Relaxed structures from a DFT study of an adlayer of N(CH3)2 on Ni-terminated δ-Ni2Si(100) (axes b < a < c)

They can include metastable forms and reference structures, such as a clean host or a free molecule. Learned potentials proposed many of the starting structures, and made any amorphous part.

A slab (C16H48N8Ni48Si24), relaxed in rev-vdW-DF2 with the first 32 atoms held:
144
Lattice="10.2355 0 0 -0.551 10.2207 0 0 0 25" pbc="T T F"
Ni 0.311 1.679 6
Ni 7.85 4.234 6
Ni 5.154 6.789 6
Ni 2.457 9.344 6
Ni 4.737 0.949 6.646
Ni 2.041 3.504 6.646
Ni 9.58 6.059 6.646
Ni 6.883 8.614 6.646
Si 9.008 0.055 6.872
Si 6.311 2.61 6.872
Si 3.615 5.165 6.872
Si 0.918 7.72 6.872
Si 2.542 1.332 7.232
Si -0.155 3.887 7.232
Si 7.384 6.443 7.232
Si 4.687 8.998 7.232
Ni 8.507 2.226 7.459
Ni 5.81 4.782 7.459
Ni 3.114 7.337 7.459
Ni 0.417 9.892 7.459
Ni 6.777 0.401 8.104
Ni 4.081 2.956 8.104
Ni 1.384 5.511 8.104
Ni 8.923 8.067 8.104
Ni 0.762 2.154 8.508
Ni 8.3 4.709 8.508
Ni 5.604 7.264 8.508
Ni 2.907 9.819 8.508
Ni 9.268 0.329 9.154
Ni 6.571 2.884 9.154
Ni 3.874 5.439 9.154
Ni 1.178 7.994 9.154
Si 4.99 1.216 9.352
Si 2.293 3.772 9.352
Si 9.839 6.32 9.354
Si 7.129 8.887 9.353
Si 8.755 2.502 9.713
Si 3.374 7.6 9.713
Si 6.048 5.032 9.763
Si 0.652 10.141 9.759
Ni 2.793 1.598 9.932
Ni 0.091 4.143 9.933
Ni 7.644 6.717 9.907
Ni 4.929 9.257 9.932
Ni 7.153 0.829 10.597
Ni 4.473 3.371 10.643
Ni 1.789 5.911 10.597
Ni 9.306 8.474 10.643
Ni 0.429 1.785 11.001
Ni 7.969 4.424 10.982
Ni 5.336 6.919 10.982
Ni 2.555 9.469 11.001
Ni 4.745 0.962 11.625
Ni 2.052 3.514 11.625
Ni 9.628 6.082 11.64
Ni 6.9 8.666 11.638
Si 8.994 0.051 11.985
Ni 8.44 2.238 11.971
Ni 3.127 7.272 11.971
Si 0.913 7.71 11.985
Si 6.22 2.596 12.097
Ni 5.865 4.841 12.119
Si 3.604 5.075 12.096
Ni 0.453 9.934 12.135
Si 2.589 1.383 12.316
Si -0.071 3.971 12.331
Si 4.763 9.087 12.331
Si 7.516 6.584 12.364
Ni 6.774 0.508 13.252
Ni 1.487 5.52 13.252
Ni 9.277 8.444 13.41
Ni 4.397 3.294 13.501
N 9.205 3.038 13.59
N 3.883 8.079 13.591
H 7.732 4.514 13.787
H 5.427 6.676 13.79
H 0.252 1.364 13.905
H 2.147 9.277 13.9
N 3.03 1.853 14.031
N 7.985 7.085 14.108
H 4.34 0.25 14.248
H 1.354 3.068 14.235
H 7.232 2.912 14.288
C 8.072 3.614 14.297
H 3.85 6.104 14.291
C 4.512 6.976 14.299
H 8.807 1.176 14.375
C 9.642 1.885 14.362
H 9.463 5.65 14.408
H 2.042 7.59 14.373
C 2.708 8.46 14.36
H 6.457 8.471 14.385
C 3.799 0.955 14.872
C 2.089 2.576 14.864
H 6.217 5.21 14.872
C 8.767 6.245 14.994
C 7.097 7.826 14.982
N 6.69 0.488 15.2
N 1.47 5.435 15.201
N -0.347 9.092 15.239
H 8.327 3.809 15.343
H 4.695 7.241 15.346
H 4.56 1.514 15.406
H 9.879 2.179 15.393
H 2.603 3.376 15.388
H -0.157 4.102 15.387
H 2.99 8.712 15.39
H 4.902 9.007 15.391
N 4.831 3.76 15.472
H 3.131 0.451 15.589
H 1.624 1.888 15.588
H 8.107 5.633 15.618
H 6.532 7.138 15.619
H 7.689 8.448 15.644
H 8.746 0.072 15.659
H 9.334 6.875 15.671
H 0.936 7.46 15.652
C 5.804 4.779 15.786
H 6.38 2.438 15.903
H 3.431 5.238 15.918
C 0.553 4.639 16.003
C 5.396 9.75 16.005
C 7.013 1.566 16.126
H 8.058 1.891 16.089
C 2.523 5.823 16.132
H 2.788 6.883 16.094
C 0.51 8.34 16.128
C 9.093 9.904 16.132
H 6.639 4.384 16.409
H 5.371 5.596 16.407
H 0.005 0.527 16.549
H 1.325 8.977 16.538
H 5.176 0.018 16.628
H 1.082 3.9 16.632
H -0.007 5.276 16.717
H 6.062 9.232 16.724
H 3.62 2.514 16.791
C 4.386 3.293 16.805
H -0.041 7.985 17.032
H 8.762 9.33 17.031
H 6.822 1.258 17.168
H 2.219 5.618 17.173
H 5.236 2.9 17.394
H 3.984 4.131 17.405
